Relaxed surfaces of Cu2SiTe3 (Imm2)

Miller indices refer to the conventional cell with roughly a = 4.2 Å, b = 12.5 Å, c = 5.8 Å. A slab's termination, or an adsorbate's site, needn't be the most stable one. Unless it was free, the lattice is the bulk crystal's, which may come from another functional.

A (011) slab (12 Cu, 6 Si and 18 Te atoms), relaxed in r2SCAN+rVV10 with the first 16 atoms held:
36
Lattice="7.1939 0 0 -2.4661 8.0549 0 0 0 30.187" pbc="T T F"
Cu 5.986 1.833 12.439
Cu 4.753 5.86 12.439
Te 1.195 2.568 12.917
Te -0.038 6.596 12.917
Si 2.459 0.753 14.352
Si 1.226 4.78 14.352
Te 4.839 1.481 14.692
Te 3.606 5.509 14.692
Cu 4.764 3.661 15.983
Cu 3.531 7.689 15.983
Te 1.196 0.366 16.489
Te -0.037 4.394 16.489
Cu 1.188 2.566 17.748
Cu -0.045 6.594 17.748
Te 3.59 3.302 18.226
Te 2.357 7.329 18.226
Te 6.23 1.918 7.503
Te 4.766 5.838 7.603
Cu 3.983 1.206 7.999
Si 4.734 7.989 8.993
Si -1.115 4.134 9.056
Te 1.273 4.806 9.187
Te 2.309 0.714 9.649
Cu 2.344 3.062 10.667
Cu 1.168 6.844 10.666
Te 4.777 3.658 11.17
Te 3.512 7.689 11.179
Si 4.817 1.487 19.673
Si 3.495 5.463 19.692
Te 0.024 2.215 20.027
Te -1.281 6.222 19.952
Cu 1.563 0.442 20.869
Cu 0.288 4.542 20.881
Cu 0.918 6.893 21.513
Te 3.698 1.288 21.904
Te 2.519 5.021 21.947

A (010) slab (6 Cu, 3 Si and 9 Te atoms), relaxed in r2SCAN+rVV10:
18
Lattice="4.212 0 0 0 5.8702 0 0 0 30.9144" pbc="T T F"
Te 0 1.45 7.028
Cu 2.106 2.596 7.738
Si 0 0.249 9.196
Te 2.106 4.539 9.28
Te 0 1.58 11.342
Cu 2.106 2.982 11.306
Cu 0 0.045 13.379
Te 2.106 4.505 13.354
Te 0 1.54 15.457
Si 2.106 3.129 15.457
Cu 0 0.045 17.536
Te 2.106 4.505 17.56
Te 0 1.58 19.572
Cu 2.106 2.982 19.608
Te 2.106 4.539 21.634
Si 0 0.249 21.718
Cu 2.106 2.596 23.176
Te 0 1.45 23.886

A (100) slab (10 Cu, 5 Si and 15 Te atoms), relaxed in r2SCAN+rVV10:
30
Lattice="5.8702 0 0 0 12.4423 0 0 0 22.684" pbc="T T F"
Te 1.519 2.065 6.761
Te 1.519 10.377 6.761
Te 1.529 6.221 7.189
Cu 0.408 4.048 7.836
Cu 0.408 8.395 7.836
Si 1.051 0 8.077
Cu 2.587 1.873 9.069
Cu 2.587 10.57 9.069
Te 4.544 0 9.181
Si 2.939 6.221 9.233
Te 4.236 4.017 9.263
Te 4.236 8.425 9.263
Si 5.861 0 11.342
Te 1.45 2.058 11.342
Cu 5.734 4.096 11.342
Te 1.353 6.221 11.342
Cu 5.734 8.346 11.342
Te 1.45 10.384 11.342
Te 4.236 4.017 13.421
Te 4.236 8.425 13.421
Te 4.544 0 13.503
Si 2.939 6.221 13.451
Cu 2.587 1.873 13.615
Cu 2.587 10.57 13.615
Si 1.051 0 14.607
Cu 0.408 4.048 14.848
Cu 0.408 8.395 14.848
Te 1.529 6.221 15.495
Te 1.519 2.065 15.923
Te 1.519 10.377 15.923

A (112) slab (10 Cu, 5 Si and 15 Te atoms), relaxed in r2SCAN+rVV10 with the first 10 atoms held:
30
Lattice="7.1939 0 0 -2.3328 9.0439 0 0 0 25.3161" pbc="T T F"
Cu -1.125 8.451 11.04
Te 2.432 1.626 11.093
Te 3.666 8.766 11.858
Si 2.402 6.454 11.954
Cu -1.136 4.591 12.618
Te 0.022 6.844 12.657
Cu 2.44 2.668 13.404
Te 3.665 4.886 13.458
Te 0.038 2.983 14.223
Si 5.968 0.671 14.318
Te 1.301 2.342 7.182
Si -0.007 0.229 7.401
Te 4.754 0.633 7.612
Cu 1.35 7.665 8.54
Te -1.142 7.464 8.661
Cu 4.866 5.379 9.265
Te 2.394 5.575 9.491
Si 1.171 3.195 9.576
Cu 4.764 1.193 10.126
Te 5.987 3.463 10.343
Te 3.547 0.985 14.926
Cu -0.01 7.755 15.076
Te 4.72 8.035 15.832
Cu 3.511 5.696 15.877
Cu 1.602 0.574 16.71
Si -0.04 3.948 16.692
Te 1.142 6.153 16.699
Cu 3.306 2.425 16.961
Te 4.825 4.308 17.551
Te 1.165 2.435 18.312

A (121) slab (10 Cu, 5 Si and 15 Te atoms), relaxed in r2SCAN+rVV10 with the first 10 atoms held:
30
Lattice="7.1939 0 0 1.162 7.1309 0 0 0 28.4914" pbc="T T F"
Te 7.16 1.238 12.159
Cu 2.358 2.104 12.366
Te 2.284 4.52 13.127
Si 4.664 5.26 13.442
Te 3.533 0.674 14.131
Cu 5.935 1.521 14.36
Te 5.927 3.926 15.157
Cu 1.125 4.792 15.364
Te 7.083 0.078 16.125
Si 2.269 0.818 16.441
Te 6.366 5.948 7.045
Te 7.008 2.423 8.215
Si 7.844 6.977 8.694
Te 2.807 5.671 8.939
Cu 2.025 3.302 9
Cu 5.31 6.61 9.235
Te 3.585 1.757 10.179
Si 5.906 2.656 10.506
Cu 1.323 6.069 11.021
Te 6.045 5.118 11.227
Te 2.284 3.355 17.14
Cu 4.668 4.229 17.343
Te 4.714 6.629 18.165
Cu 6.034 0.207 18.443
Te 5.919 2.706 18.958
Si 1.051 3.553 19.505
Cu 1.828 0.076 19.892
Te 8.108 5.904 20.322
Cu 4.172 2.704 20.619
Te 1.947 2.131 21.366

A (121) slab (14 Cu, 7 Si and 21 Te atoms), relaxed in r2SCAN+rVV10 with the first 10 atoms held:
42
Lattice="7.1939 0 0 1.162 7.1309 0 0 0 34.4883" pbc="T T F"
Te 5.927 3.926 15.157
Cu 1.125 4.792 15.364
Te 7.083 0.078 16.125
Si 2.269 0.818 16.441
Te 2.3 3.362 17.13
Cu 4.702 4.21 17.358
Te 4.694 6.615 18.156
Cu 5.924 0.35 18.363
Te 5.85 2.767 19.124
Si 1.036 3.506 19.439
Te 6.331 6.064 7.029
Te 7.004 2.503 8.247
Si 7.817 7.052 8.691
Te 2.803 5.747 8.87
Cu 2.029 3.38 9.027
Cu 5.295 6.674 9.249
Te 3.579 1.822 10.211
Si 5.901 2.72 10.536
Cu 1.299 6.161 10.937
Te 6.028 5.181 11.262
Te 7.171 1.276 12.165
Cu 2.342 2.191 12.401
Te 2.259 4.654 13.031
Si 4.643 5.298 13.493
Te 3.529 0.725 14.141
Cu 5.941 1.514 14.361
Te 1.08 6.05 20.125
Cu 3.489 6.878 20.375
Te 2.291 2.166 21.14
Cu 4.695 2.986 21.374
Te 4.635 5.406 22.107
Si 7.016 6.135 22.465
Te 5.852 1.548 23.145
Cu 1.038 2.43 23.339
Te 1.109 4.819 24.179
Cu 3.592 5.532 24.428
Te 2.308 0.901 24.931
Si 4.629 1.749 25.502
Cu 6.567 5.405 25.896
Te 4.492 4.1 26.317
Cu 0.553 0.909 26.585
Te 5.531 0.332 27.363

A (132) slab (10 Cu, 5 Si and 15 Te atoms), relaxed in r2SCAN+rVV10 with the first 6 atoms held:
30
Lattice="7.1939 0 0 -0.0711 10.2673 0 0 0 22.7034" pbc="T T F"
Cu 3.591 0.025 11.301
Te 3.517 2.558 11.323
Te 5.928 5.993 11.324
Cu 1.136 6.87 11.295
Si 5.897 3.358 11.408
Te 1.128 9.403 11.355
Te 3.219 2.708 6.69
Te 5.993 5.787 6.866
Te 1.022 9.474 7.318
Cu 3.281 0.498 7.763
Cu 5.325 3.467 7.751
Si 0.446 7.069 8.211
Cu 2.627 3.392 9.045
Cu 5.172 6.921 8.993
Te 0.019 2.692 9.242
Te 2.481 6.006 9.209
Te 4.712 9.412 9.247
Si 7.109 0.093 9.393
Te 2.259 5.983 13.382
Te 4.762 9.455 13.436
Te -0.009 2.635 13.454
Cu 2.491 3.462 13.48
Si 4.625 6.831 13.497
Cu 0.445 0.062 13.626
Si 2.728 0.225 14.605
Cu 5.207 3.62 14.697
Cu 0.681 7.117 14.92
Te 5.698 5.978 15.547
Te 3.28 2.398 15.683
Te 0.95 9.347 15.964

A (141) slab (10 Cu, 5 Si and 15 Te atoms), relaxed in r2SCAN+rVV10 with the first 12 atoms held:
30
Lattice="7.225 0 0 1.2985 9.2492 0 0 0 25.5628" pbc="T T F"
Te 4.852 2.11 10.712
Cu 2.455 8.108 10.901
Te 7.307 7.475 11.527
Si 3.739 4.117 11.734
Te 1.222 3.535 12.262
Cu 4.769 0.261 12.444
Te 3.695 8.827 13.014
Cu 7.225 5.575 13.203
Te 4.852 4.943 13.829
Si 1.284 1.585 14.035
Te 5.992 1.003 14.564
Cu 3.612 6.978 14.746
Te 6.175 8.401 7.679
Te 7.159 4.526 8.235
Si 1.506 8.137 8.197
Cu 1.938 5.973 8.361
Cu 3.636 0.743 9.08
Te 1.196 0.919 9.165
Si 6.26 6.523 9.421
Te 3.761 6.041 10.047
Cu 7.186 2.904 10.168
Te 1.195 6.312 15.429
Cu 5.025 3.091 15.614
Te 2.477 2.523 16.023
Si 7.179 8.361 16.338
Cu 7.743 4.129 16.508
Te 4.852 7.622 16.933
Cu 2.002 0.305 17.126
Te 6.031 3.106 17.947
Te 7.008 0.368 18.276

A (101) slab (10 Cu, 5 Si and 15 Te atoms), relaxed in r2SCAN+rVV10 with the first 12 atoms held:
30
Lattice="7.1939 0 0 -3.5659 6.248 0 0 0 28.8381" pbc="T T F"
Te 5.983 2.109 11.442
Te 2.433 4.19 11.429
Te -1.134 6.242 11.442
Cu 2.44 0.084 13.974
Cu -1.136 2.161 13.974
Si 2.402 4.137 14.065
Te 0.038 0.066 14.851
Te 3.665 2.117 14.864
Te 0.022 4.233 14.864
Cu 3.674 2.208 17.397
Cu 0.097 4.285 17.397
Si 0.007 0.013 17.487
Si 0.053 0.091 6.783
Cu 3.663 2.14 7.743
Cu 0.044 4.242 7.743
Te 4.935 0.05 7.959
Te -2.403 4.311 7.959
Te 1.21 2.084 8.102
Cu 4.823 0.029 10.507
Cu -2.365 4.203 10.507
Si 1.173 2.02 10.68
Te 1.256 2.162 18.22
Te 4.809 0.107 18.287
Te -2.29 4.23 18.287
Cu 4.813 0.004 20.852
Si 1.193 2.054 20.863
Cu -2.382 4.182 20.852
Te 2.406 0.013 21.709
Te -1.181 2.096 21.709
Te 2.384 4.106 21.693
